Relaxed structures from a DFT study of Ga on Ge's site at the Lomer edge dislocation in Ge (Fd-3m)

They can include metastable forms and reference structures, such as a clean host or a free molecule. Learned potentials proposed many of the starting structures, and made any amorphous part.

The defect in the dipole's cell (GaGe559, charge -1), relaxed in r2SCAN:
560
Lattice="19.962 -20.1924 -2.0262 19.9653 20.1924 1.9898 0 0 16.0607" pbc="T T T"
Ge 20.045 -18.036 -0.019
Ge 22.15 -16.591 -0.021
Ge 18.169 -16.548 -0.017
Ge 20.488 -12.27 -0.019
Ge 24.498 -12.273 -0.022
Ge 16.584 -12.211 -0.014
Ge 12.657 -12.086 -0.012
Ge 10.643 -10.763 -0.01
Ge 14.66 -10.764 -0.014
Ge 18.557 -10.793 -0.016
Ge 22.497 -10.82 -0.023
Ge 26.564 -10.849 -0.025
Ge 8.646 -6.772 -0.008
Ge 12.641 -6.771 -0.012
Ge 16.518 -6.608 -0.014
Ge 20.395 -6.49 -0.02
Ge 24.43 -6.449 -0.026
Ge 28.566 -6.303 -0.039
Ge 32.651 -6.303 -0.042
Ge 10.643 -5.474 -0.01
Ge 6.782 -5.264 -0.008
Ge 14.506 -5.265 -0.012
Ge 18.354 -5.057 -0.017
Ge 22.336 -5.033 -0.022
Ge 26.404 -4.954 -0.031
Ge 34.811 -4.954 -0.038
Ge 30.607 -4.75 -0.042
Ge 9.398 -1.31 -0.01
Ge 11.891 -1.31 -0.01
Ge 5.635 -0.821 -0.004
Ge 15.652 -0.82 -0.016
Ge 1.603 -0.746 -0.003
Ge 19.686 -0.746 -0.018
Ge 23.728 -0.694 -0.023
Ge 37.49 -0.693 -0.038
Ge 27.822 -0.551 -0.028
Ge 33.396 -0.551 -0.036
Ge 19.68 -19.444 1.989
Ge 22.332 -15.158 1.988
Ge 18.355 -15.13 1.99
Ge 20.392 -13.697 1.988
Ge 24.421 -13.739 1.985
Ge 16.515 -13.582 1.994
Ge 10.644 -9.427 1.997
Ge 14.661 -9.424 1.994
Ge 18.559 -9.398 1.991
Ge 22.501 -9.367 1.985
Ge 26.573 -9.34 1.98
Ge 30.608 -9.33 1.977
Ge 8.63 -8.103 1.999
Ge 12.656 -8.102 1.996
Ge 16.586 -7.979 1.993
Ge 20.488 -7.918 1.988
Ge 24.502 -7.916 1.982
Ge 28.583 -7.818 1.973
Ge 10.644 -4.173 1.998
Ge 6.869 -3.903 1.999
Ge 14.42 -3.903 1.995
Ge 18.172 -3.639 1.99
Ge 22.156 -3.599 1.986
Ge 26.272 -3.494 1.979
Ge 34.946 -3.495 1.973
Ge 30.609 -3.245 1.979
Ge 8.871 -2.598 1.998
Ge 12.417 -2.6 1.997
Ge 5.19 -2.219 2.003
Ge 16.097 -2.218 1.992
Ge 20.049 -2.154 1.99
Ge 24.072 -2.111 1.986
Ge 37.143 -2.11 1.97
Ge 28.24 -1.966 1.98
Ge 32.975 -1.966 1.972
Ge 8.274 1.973 2.001
Ge 13.015 1.973 1.994
Ge 4.104 2.113 2.005
Ge 17.185 2.114 1.99
Ge 21.207 2.156 1.987
Ge 25.154 2.222 1.986
Ge 36.063 2.223 1.975
Ge 28.837 2.602 1.979
Ge 32.379 2.6 1.978
Ge 10.643 3.243 1.997
Ge 6.302 3.498 2.001
Ge 14.986 3.497 1.994
Ge 19.101 3.602 1.991
Ge 23.082 3.644 1.988
Ge 26.833 3.905 1.982
Ge 34.382 3.905 1.978
Ge 30.608 4.177 1.98
Ge 8.621 7.832 1.999
Ge 12.67 7.832 1.996
Ge 16.754 7.919 1.995
Ge 20.765 7.922 1.988
Ge 24.667 7.981 1.984
Ge 28.596 8.105 1.981
Ge 10.645 9.344 1.991
Ge 14.687 9.343 1.995
Ge 18.754 9.372 1.991
Ge 22.695 9.401 1.985
Ge 26.592 9.427 1.983
Ge 24.735 13.585 1.983
Ge 16.824 13.743 1.991
Ge 20.858 13.702 1.988
Ge 22.898 15.135 1.986
Ge 18.916 15.16 1.988
Ge 20.044 -18.037 3.998
Ge 22.148 -16.593 3.994
Ge 18.169 -16.548 3.996
Ge 20.488 -12.27 3.997
Ge 24.501 -12.27 3.991
Ge 16.585 -12.211 4.001
Ge 12.657 -12.086 4.004
Ge 10.643 -10.763 4.005
Ge 14.66 -10.764 4.002
Ge 18.558 -10.793 3.999
Ge 22.498 -10.819 3.993
Ge 26.569 -10.843 3.99
Ge 8.646 -6.772 4.007
Ge 12.641 -6.771 4.003
Ge 16.518 -6.608 4.001
Ge 20.395 -6.491 3.996
Ge 24.429 -6.45 3.991
Ge 28.56 -6.306 3.988
Ge 32.657 -6.307 3.985
Ge 10.643 -5.474 4.005
Ge 6.782 -5.264 4.007
Ge 14.506 -5.265 4.003
Ge 18.354 -5.057 3.998
Ge 22.336 -5.033 3.995
Ge 26.402 -4.953 3.99
Ge 34.814 -4.954 3.983
Ge 30.608 -4.769 3.986
Ge 9.398 -1.31 4.005
Ge 11.891 -1.31 4.005
Ge 5.635 -0.821 4.011
Ge 15.653 -0.82 3.999
Ge 1.602 -0.746 4.013
Ge 19.686 -0.746 3.997
Ge 23.727 -0.694 3.994
Ge 37.49 -0.693 3.979
Ge 27.83 -0.556 3.991
Ge 33.387 -0.556 3.983
Ge 7.863 0.556 4.008
Ge 13.424 0.557 4.002
Ge 3.759 0.695 4.013
Ge 17.529 0.696 3.998
Ge 21.571 0.748 3.995
Ge 25.602 0.824 3.993
Ge 35.615 0.825 3.981
Ge 29.361 1.313 3.987
Ge 31.855 1.313 3.987
Ge 10.645 4.779 4.006
Ge 6.435 4.96 4.009
Ge 14.854 4.96 4.002
Ge 18.92 5.035 3.999
Ge 22.898 5.061 3.995
Ge 26.748 5.267 3.99
Ge 34.469 5.267 3.985
Ge 30.609 5.478 3.987
Ge 8.593 6.312 4.006
Ge 12.695 6.312 4.003
Ge 16.829 6.453 4.002
Ge 20.86 6.495 3.997
Ge 24.736 6.61 3.991
Ge 28.611 6.775 3.989
Ge 32.606 6.776 3.985
Ge 18.753 10.825 3.999
Ge 22.694 10.796 3.993
Ge 26.592 10.767 3.991
Ge 14.681 10.852 4.001
Ge 24.667 12.214 3.991
Ge 16.751 12.276 3.999
Ge 20.764 12.274 3.995
Ge 12.669 12.374 3.997
Ge 19.098 16.594 3.997
Ge 23.082 16.553 3.995
Ge 21.203 18.038 3.995
Ge 19.679 -19.446 6.005
Ge 22.331 -15.158 6.001
Ge 18.353 -15.133 6.006
Ge 20.391 -13.699 6.003
Ge 24.421 -13.739 5.998
Ge 16.515 -13.582 6.009
Ge 10.644 -9.427 6.013
Ge 14.661 -9.424 6.009
Ge 18.559 -9.398 6.007
Ge 22.501 -9.367 6.001
Ge 26.572 -9.34 5.999
Ge 30.608 -9.33 5.996
Ge 8.63 -8.103 6.015
Ge 12.656 -8.102 6.011
Ge 16.586 -7.979 6.009
Ge 20.488 -7.918 6.004
Ge 24.502 -7.916 6.001
Ge 28.583 -7.818 6.002
Ge 10.644 -4.173 6.013
Ge 6.869 -3.903 6.015
Ge 14.42 -3.903 6.011
Ge 18.172 -3.639 6.005
Ge 22.156 -3.599 6.003
Ge 26.272 -3.494 6.001
Ge 34.946 -3.495 5.994
Ge 30.609 -3.246 5.994
Ge 8.871 -2.598 6.013
Ge 12.417 -2.6 6.012
Ge 5.19 -2.219 6.018
Ge 16.097 -2.218 6.007
Ge 20.049 -2.154 6.005
Ge 24.072 -2.111 6.003
Ge 37.143 -2.11 5.988
Ge 28.241 -1.966 6.001
Ge 32.975 -1.966 5.993
Ge 8.274 1.972 6.016
Ge 13.015 1.972 6.009
Ge 4.104 2.113 6.02
Ge 17.185 2.114 6.005
Ge 21.207 2.155 6.003
Ge 25.154 2.222 5.999
Ge 36.063 2.223 5.987
Ge 28.837 2.602 5.996
Ge 32.379 2.6 5.995
Ge 10.643 3.242 6.013
Ge 6.302 3.497 6.016
Ge 14.986 3.497 6.01
Ge 19.102 3.6 6.006
Ge 23.082 3.644 6.002
Ge 26.834 3.905 5.997
Ge 34.382 3.905 5.993
Ge 30.609 4.177 5.994
Ge 8.621 7.831 6.014
Ge 12.67 7.831 6.011
Ge 16.752 7.922 6.008
Ge 20.765 7.922 6.004
Ge 24.667 7.982 5.999
Ge 28.596 8.105 5.997
Ge 10.645 9.342 6.013
Ge 14.683 9.349 6.01
Ge 18.753 9.372 6.007
Ge 22.694 9.401 6
Ge 26.591 9.427 5.998
Ge 24.735 13.585 5.999
Ge 16.825 13.742 6.008
Ge 20.858 13.702 6.004
Ge 22.897 15.135 6.002
Ge 18.917 15.16 6.005
Ge 20.044 -18.037 8.013
Ge 18.166 -16.551 8.013
Ge 22.149 -16.592 8.009
Ge 20.487 -12.271 8.011
Ge 24.498 -12.273 8.005
Ge 16.584 -12.211 8.016
Ge 12.656 -12.087 8.018
Ge 10.643 -10.763 8.02
Ge 14.66 -10.764 8.017
Ge 18.557 -10.793 8.014
Ge 22.497 -10.82 8.009
Ge 26.564 -10.849 8.004
Ge 8.646 -6.772 8.022
Ge 12.641 -6.771 8.018
Ge 16.518 -6.608 8.016
Ge 20.395 -6.49 8.011
Ge 24.431 -6.449 8.009
Ge 28.566 -6.303 8.014
Ge 32.651 -6.303 8.011
Ge 10.643 -5.474 8.021
Ge 6.782 -5.264 8.023
Ge 14.506 -5.265 8.018
Ge 18.354 -5.057 8.014
Ge 22.336 -5.033 8.011
Ge 26.404 -4.954 8.011
Ge 34.811 -4.954 8.004
Ge 30.608 -4.75 8.015
Ge 9.398 -1.31 8.021
Ge 11.89 -1.31 8.02
Ge 5.635 -0.821 8.026
Ge 15.652 -0.82 8.015
Ge 1.603 -0.746 8.028
Ge 19.686 -0.746 8.013
Ge 23.728 -0.694 8.012
Ge 37.489 -0.693 7.997
Ge 27.822 -0.551 8.009
Ge 33.396 -0.55 8
Ge 7.864 0.556 8.024
Ge 13.423 0.557 8.017
Ge 3.759 0.694 8.028
Ge 17.529 0.696 8.013
Ge 21.571 0.747 8.011
Ge 25.601 0.826 8.005
Ge 35.617 0.827 7.993
Ge 29.362 1.311 8.002
Ge 31.855 1.311 8.002
Ge 10.645 4.778 8.02
Ge 6.435 4.96 8.024
Ge 14.854 4.96 8.017
Ge 18.921 5.035 8.012
Ge 22.9 5.059 8.01
Ge 26.747 5.266 8.005
Ge 34.469 5.266 8
Ge 30.61 5.476 8.003
Ge 8.593 6.312 8.022
Ge 12.695 6.312 8.02
Ge 16.829 6.453 8.015
Ge 20.861 6.494 8.012
Ge 24.736 6.61 8.006
Ge 28.611 6.773 8.004
Ge 32.606 6.775 8
Ge 18.753 10.825 8.015
Ge 22.694 10.796 8.008
Ge 26.592 10.767 8.006
Ge 14.681 10.852 8.02
Ge 24.667 12.214 8.007
Ge 16.751 12.276 8.017
Ge 20.764 12.274 8.011
Ge 12.669 12.374 8.025
Ge 19.098 16.594 8.014
Ge 23.082 16.553 8.01
Ge 21.203 18.038 8.01
Ge 19.678 -19.445 10.02
Ge 22.332 -15.157 10.017
Ge 18.353 -15.133 10.02
Ge 20.391 -13.699 10.018
Ge 24.422 -13.738 10.014
Ge 16.515 -13.583 10.024
Ge 10.644 -9.427 10.028
Ge 14.66 -9.424 10.024
Ge 18.558 -9.398 10.022
Ge 22.5 -9.366 10.015
Ge 26.571 -9.345 10.007
Ge 30.608 -9.321 10.012
Ge 8.63 -8.103 10.03
Ge 12.655 -8.102 10.026
Ge 16.585 -7.979 10.024
Ge 20.486 -7.919 10.02
Ge 24.5 -7.918 10.017
Ge 28.57 -7.821 10.03
Ge 10.644 -4.172 10.028
Ge 6.869 -3.902 10.03
Ge 14.42 -3.903 10.026
Ge 18.172 -3.639 10.021
Ge 22.158 -3.598 10.018
Ge 26.281 -3.493 10.021
Ge 34.936 -3.493 10.015
Ge 30.61 -3.241 10.036
Ge 8.872 -2.597 10.028
Ge 12.416 -2.599 10.027
Ge 5.19 -2.219 10.033
Ge 16.098 -2.218 10.022
Ge 20.05 -2.154 10.02
Ge 24.078 -2.114 10.018
Ge 37.137 -2.114 10.003
Ge 28.26 -1.97 10.002
Ge 32.956 -1.969 9.994
Ge 8.274 1.973 10.031
Ge 13.015 1.973 10.024
Ge 4.104 2.113 10.035
Ge 17.186 2.114 10.021
Ge 21.207 2.156 10.018
Ge 25.157 2.217 10.017
Ge 36.059 2.218 10.006
Ge 28.838 2.6 10.011
Ge 32.379 2.599 10.011
Ge 10.643 3.242 10.028
Ge 6.301 3.497 10.031
Ge 14.986 3.497 10.025
Ge 19.102 3.601 10.021
Ge 23.085 3.641 10.018
Ge 26.834 3.904 10.012
Ge 34.381 3.904 10.008
Ge 30.608 4.175 10.01
Ge 8.621 7.832 10.03
Ge 12.67 7.832 10.027
Ge 16.755 7.919 10.022
Ge 20.766 7.922 10.019
Ge 24.667 7.981 10.014
Ge 28.597 8.104 10.012
Ge 10.645 9.344 10.034
Ge 14.687 9.343 10.025
Ge 18.755 9.371 10.022
Ge 22.695 9.4 10.016
Ge 26.592 9.427 10.013
Ge 24.736 13.585 10.014
Ge 16.824 13.743 10.026
Ge 20.858 13.702 10.02
Ge 22.898 15.135 10.017
Ge 18.916 15.16 10.022
Ge 20.044 -18.037 12.027
Ge 18.166 -16.551 12.027
Ge 22.149 -16.592 12.024
Ge 20.488 -12.27 12.027
Ge 24.5 -12.27 12.021
Ge 16.584 -12.211 12.031
Ge 12.657 -12.087 12.033
Ge 10.643 -10.763 12.035
Ge 14.66 -10.764 12.032
Ge 18.557 -10.793 12.03
Ge 22.497 -10.82 12.023
Ge 26.566 -10.844 12.02
Ge 8.647 -6.772 12.037
Ge 12.64 -6.771 12.034
Ge 16.515 -6.608 12.031
Ge 20.388 -6.49 12.026
Ge 24.421 -6.444 12.021
Ge 28.577 -6.287 12.018
Ge 32.64 -6.287 12.016
Ge 10.643 -5.474 12.036
Ge 6.784 -5.264 12.038
Ge 14.504 -5.265 12.033
Ge 18.35 -5.057 12.028
Ge 22.328 -5.035 12.025
Ge 26.404 -4.974 12.02
Ge 34.811 -4.974 12.013
Ga 30.607 -4.771 12.017
Ge 9.398 -1.31 12.036
Ge 11.891 -1.31 12.035
Ge 5.634 -0.821 12.041
Ge 15.653 -0.82 12.03
Ge 1.601 -0.746 12.043
Ge 19.687 -0.746 12.028
Ge 23.73 -0.695 12.025
Ge 37.487 -0.693 12.01
Ge 27.836 -0.566 12.02
Ge 33.381 -0.566 12.013
Ge 7.863 0.556 12.039
Ge 13.424 0.557 12.032
Ge 3.758 0.694 12.043
Ge 17.529 0.696 12.028
Ge 21.573 0.747 12.025
Ge 25.61 0.818 12.023
Ge 35.607 0.819 12.011
Ge 29.362 1.308 12.018
Ge 31.855 1.308 12.017
Ge 10.645 4.779 12.036
Ge 6.435 4.96 12.039
Ge 14.854 4.96 12.032
Ge 18.92 5.036 12.028
Ge 22.9 5.059 12.025
Ge 26.748 5.265 12.02
Ge 34.469 5.265 12.015
Ge 30.609 5.476 12.017
Ge 8.592 6.312 12.038
Ge 12.696 6.312 12.035
Ge 16.829 6.454 12.031
Ge 20.861 6.494 12.027
Ge 24.736 6.61 12.022
Ge 28.611 6.773 12.019
Ge 32.606 6.775 12.016
Ge 14.682 10.848 12.028
Ge 18.754 10.825 12.029
Ge 22.695 10.796 12.023
Ge 26.592 10.767 12.021
Ge 24.668 12.214 12.022
Ge 16.752 12.274 12.033
Ge 20.765 12.274 12.027
Ge 19.097 16.595 12.029
Ge 23.082 16.553 12.025
Ge 21.203 18.038 12.025
Ge 12.682 12.372 12.053
Ge 19.68 -19.445 14.034
Ge 22.332 -15.157 14.032
Ge 18.353 -15.133 14.035
Ge 20.391 -13.699 14.033
Ge 24.422 -13.738 14.029
Ge 16.515 -13.582 14.039
Ge 10.644 -9.427 14.043
Ge 14.66 -9.424 14.04
Ge 18.558 -9.398 14.037
Ge 22.5 -9.366 14.031
Ge 26.57 -9.345 14.033
Ge 30.608 -9.32 14.021
Ge 8.63 -8.103 14.045
Ge 12.655 -8.102 14.041
Ge 16.585 -7.979 14.039
Ge 20.486 -7.919 14.034
Ge 24.501 -7.917 14.027
Ge 28.569 -7.821 14.006
Ge 10.644 -4.172 14.043
Ge 6.869 -3.902 14.045
Ge 14.42 -3.903 14.041
Ge 18.172 -3.639 14.035
Ge 22.157 -3.597 14.031
Ge 26.281 -3.493 14.019
Ge 34.936 -3.493 14.013
Ge 30.608 -3.241 13.998
Ge 8.872 -2.597 14.043
Ge 12.416 -2.599 14.043
Ge 5.19 -2.219 14.049
Ge 16.097 -2.218 14.038
Ge 20.05 -2.154 14.035
Ge 24.078 -2.114 14.031
Ge 37.138 -2.113 14.016
Ge 28.259 -1.969 14.039
Ge 32.956 -1.97 14.032
Ge 8.274 1.973 14.046
Ge 13.015 1.973 14.04
Ge 17.186 2.114 14.036
Ge 21.207 2.156 14.033
Ge 25.158 2.217 14.029
Ge 36.059 2.219 14.018
Ge 28.838 2.6 14.024
Ge 32.379 2.599 14.024
Ge 10.643 3.243 14.043
Ge 6.301 3.497 14.046
Ge 14.986 3.497 14.04
Ge 19.102 3.601 14.036
Ge 23.085 3.641 14.032
Ge 26.834 3.904 14.027
Ge 34.381 3.904 14.023
Ge 30.609 4.175 14.025
Ge 8.621 7.833 14.045
Ge 12.67 7.833 14.042
Ge 16.752 7.922 14.038
Ge 20.765 7.922 14.034
Ge 24.667 7.981 14.029
Ge 28.596 8.104 14.027
Ge 10.645 9.344 14.043
Ge 14.685 9.348 14.04
Ge 18.754 9.372 14.037
Ge 22.695 9.401 14.031
Ge 26.592 9.427 14.029
Ge 24.738 13.585 14.029
Ge 16.834 13.748 14.038
Ge 20.864 13.703 14.035
Ge 22.902 15.135 14.032
Ge 18.924 15.158 14.035
Ge 4.104 2.113 14.05
Ge 13.423 0.557 16.047
Ge 17.529 0.696 16.044
Ge 21.571 0.747 16.04
Ge 25.601 0.826 16.042
Ge 35.617 0.827 16.03
Ge 29.361 1.311 16.033
Ge 31.855 1.311 16.032
Ge 14.854 4.96 16.047
Ge 18.92 5.036 16.043
Ge 22.9 5.059 16.039
Ge 26.747 5.266 16.035
Ge 34.47 5.266 16.03
Ge 30.61 5.477 16.032
Ge 12.696 6.312 16.049
Ge 16.828 6.454 16.046
Ge 20.861 6.494 16.042
Ge 24.736 6.61 16.037
Ge 28.611 6.774 16.035
Ge 32.606 6.775 16.031
Ge 18.753 10.826 16.045
Ge 22.695 10.796 16.039
Ge 26.592 10.767 16.036
Ge 24.668 12.214 16.037
Ge 16.751 12.275 16.043
Ge 20.765 12.274 16.041
Ge 12.682 12.372 16.03
Ge 19.097 16.596 16.042
Ge 23.082 16.553 16.04
Ge 21.203 18.038 16.041
Ge 7.864 0.557 16.054
Ge 3.759 0.695 16.058
Ge 10.645 4.779 16.051
Ge 6.435 4.96 16.054
Ge 8.592 6.312 16.051
Ge 14.683 10.847 16.053
